Relaxed surfaces of As2SiBe (I-42d)

Miller indices refer to the conventional cell with roughly a = 5.3 Å, c = 10.7 Å. A slab's termination, or an adsorbate's site, needn't be the most stable one. Unless it was free, the lattice is the bulk crystal's, which may come from another functional.

A (110) slab (12 As, 6 Be and 6 Si atoms), relaxed in r2SCAN:
24
Lattice="6.5239 0 0 -2.1624 6.1551 0 0 0 23.4372" pbc="T T F"
As 3.258 2.393 6.743
As -1.123 5.386 6.865
Si 3.062 0.267 7.431
Be 5.195 3.199 7.44
As 0.112 2.314 8.848
Be 2.271 2.97 8.788
As 2.218 5.237 8.925
Si -2.114 6.109 8.87
As 3.3 2.212 10.674
Si -1.009 3.034 10.809
As -0.998 5.399 10.845
Be 1.14 6.103 10.778
Si 2.253 3.034 12.628
As 2.264 5.399 12.592
Be -2.122 6.103 12.66
As 0.038 2.212 12.763
As -1.044 5.237 14.512
As 3.374 2.314 14.589
Be -0.991 2.97 14.649
Si 1.148 6.109 14.567
Si 6.324 0.267 16.006
Be 1.933 3.199 15.997
As 2.138 5.386 16.572
As -0.004 2.393 16.694

A (102) slab (24 As, 12 Be and 12 Si atoms), relaxed in r2SCAN:
48
Lattice="5.3342 0 0 0 15.0716 0 0 0 23.4271" pbc="T T F"
As 3.954 1.903 6.839
As 4 5.642 6.789
As 3.923 9.355 6.755
As 3.922 13.157 6.809
Be 5.062 3.813 7.403
Be 5.038 7.506 7.385
Si 5.012 11.18 7.439
Si 5.056 15.049 7.493
Si 2.813 5.653 8.758
As 1.436 7.595 8.783
Be 2.791 9.408 8.815
Si 2.731 1.921 8.875
As 1.333 3.797 8.894
As 1.506 11.28 8.892
Be 2.729 13.165 8.858
As 1.454 14.997 8.996
Si 0.094 7.505 10.749
As 4.076 13.226 10.684
As 4.156 1.884 10.769
Be 0.081 3.773 10.79
As 4.052 5.583 10.804
As 3.99 9.395 10.752
Si 0.078 11.279 10.799
Be 0.047 15.066 10.815
As 1.385 3.817 12.623
Be 2.748 5.627 12.637
Be 2.714 9.406 12.612
Si 2.745 13.192 12.628
As 1.322 0.005 12.675
Si 2.761 1.895 12.678
As 1.489 7.516 12.658
As 1.409 11.246 12.744
As 4.121 9.475 14.431
As 4 5.603 14.533
As 4.173 13.192 14.535
As 4.103 1.805 14.644
Si 0.064 7.479 14.552
Be 0.062 11.306 14.569
Be 0.124 15.064 14.612
Si 0.146 3.747 14.67
Si 2.389 9.422 15.934
Be 2.371 1.894 16.042
Be 2.395 5.587 16.024
Si 2.345 13.291 15.988
As 1.333 3.757 16.638
As 1.287 7.497 16.588
As 1.255 11.314 16.618
As 1.256 0.045 16.672

A (100) slab (16 As, 8 Be and 8 Si atoms), relaxed in r2SCAN:
32
Lattice="5.3342 0 0 0 10.646 0 0 0 24.7288" pbc="T T F"
As 3.344 1.129 7
As 1.629 9.894 6.997
Si 5.222 0.165 8.373
Si 2.249 2.822 8.471
Be 2.349 8.451 8.548
Be 0.649 4.546 8.73
As 1.4 6.587 9.477
As 4.07 3.863 9.649
As 3.977 9.292 9.692
As 1.198 1.339 9.957
Si 2.777 5.307 10.99
Si 0.039 7.912 10.979
Be 2.606 10.614 11.021
Be 5.255 2.648 11.137
As 3.921 1.296 12.3
As 1.268 3.976 12.359
As 4.08 6.619 12.429
As 1.399 9.299 12.369
Be 2.746 7.971 13.591
Si 2.628 2.589 13.75
Be 0.061 5.291 13.708
Si 5.224 10.63 13.738
As 1.469 6.662 14.771
As 4.024 3.969 15.037
As 3.932 9.186 15.08
As 1.267 1.264 15.252
Be 2.018 9.869 15.999
Be 0.318 3.128 16.181
Si 0.418 8.145 16.257
Si 2.779 5.488 16.356
As 1.039 4.571 17.732
As 4.657 6.452 17.729

A (101) slab (24 As, 12 Be and 12 Si atoms), relaxed in r2SCAN with the first 18 atoms held:
48
Lattice="6.5239 0 0 -2.1624 9.7361 0 0 0 28.1871" pbc="T T F"
As 1.04 0.897 11.709
As 3.22 5.765 11.709
Be 5.424 0.493 12.305
Be 1.081 5.361 12.305
As 4.375 2.424 12.821
As 0.032 7.292 12.821
Si 2.162 1.954 13.497
Si 4.343 6.822 13.497
As 1.114 3.984 14.094
As 3.294 8.852 14.094
Si 5.424 3.415 14.69
Si 1.081 8.283 14.69
As 2.121 0.511 15.366
As 4.302 5.379 15.366
Be 6.506 0.008 15.882
Be 2.162 4.876 15.882
As 5.383 1.874 16.478
As 1.04 6.742 16.478
As 1.353 8.982 7.062
As 0.16 1.444 7.897
As 1.925 6.565 8.024
Be -0.677 9.35 7.981
Be 3.906 4.907 8.115
Si 4.507 0.787 8.655
Si -0.425 5.7 8.675
As 3.373 2.941 9.172
As -1.177 7.801 9.424
Si 1.11 2.406 9.829
Si 3.098 7.366 9.994
As 0.01 4.368 10.592
As 2.088 9.338 10.678
Be 4.375 3.849 11.069
Be -0.041 8.777 11.145
Be 3.233 1.419 17.102
Be -1.102 6.351 17.057
As 2.263 3.398 17.545
As 4.329 8.281 17.536
Si 0.085 2.884 18.262
Si 2.172 7.768 18.295
As -0.981 4.914 18.799
As 3.117 0.007 19.026
Si 3.449 3.995 19.525
Si -1.386 9.216 19.525
Be 4.203 1.734 19.975
As -0.103 1.599 20.223
As 2.45 6.255 20.191
Be -0.134 6.246 20.346
As 4.69 7.509 21.188

A (101) slab (24 As, 12 Be and 12 Si atoms), relaxed in r2SCAN with the first 22 atoms held:
48
Lattice="6.5239 0 0 -2.1624 9.7361 0 0 0 28.7833" pbc="T T F"
As 1.04 0.897 11.709
As 3.22 5.765 11.709
Be 5.424 0.493 12.305
Be 1.081 5.361 12.305
As 4.375 2.424 12.821
As 0.032 7.292 12.821
Si 2.162 1.954 13.497
Si 4.343 6.822 13.497
As 1.114 3.984 14.094
As 3.294 8.852 14.094
Si 5.424 3.415 14.69
Si 1.081 8.283 14.69
As 2.121 0.511 15.366
As 4.302 5.379 15.366
Be 6.506 0.008 15.882
Be 2.162 4.876 15.882
As 5.383 1.874 16.478
As 1.04 6.742 16.478
Be 3.244 1.469 17.074
Be -1.1 6.338 17.074
As 2.195 3.401 17.59
As 4.375 8.269 17.59
As 1.291 9.168 7.108
As 0.096 1.492 7.931
As 2.047 6.879 7.889
Be -0.72 9.467 7.98
Si 4.444 0.892 8.737
As 3.366 2.997 9.106
Si 0.234 6.103 9.132
As -1.186 7.865 9.37
Si 1.22 2.362 9.805
Si 3.14 7.37 10.001
As -0.003 4.307 10.552
As 2.124 9.33 10.692
Be 4.299 3.84 11.012
Be 0.014 8.8 11.169
Si 0.022 2.908 18.29
Si 2.173 7.771 18.296
As -1.086 4.925 18.836
As 3.195 0.084 18.919
Si 3.373 3.956 19.541
Si -1.225 9.298 19.541
Be 4.256 1.717 19.994
As 2.154 6.08 20.151
As -0.055 1.634 20.26
Be -0.089 6.209 20.332
Be 3.785 7.111 21.034
As -0.898 7.952 21.473
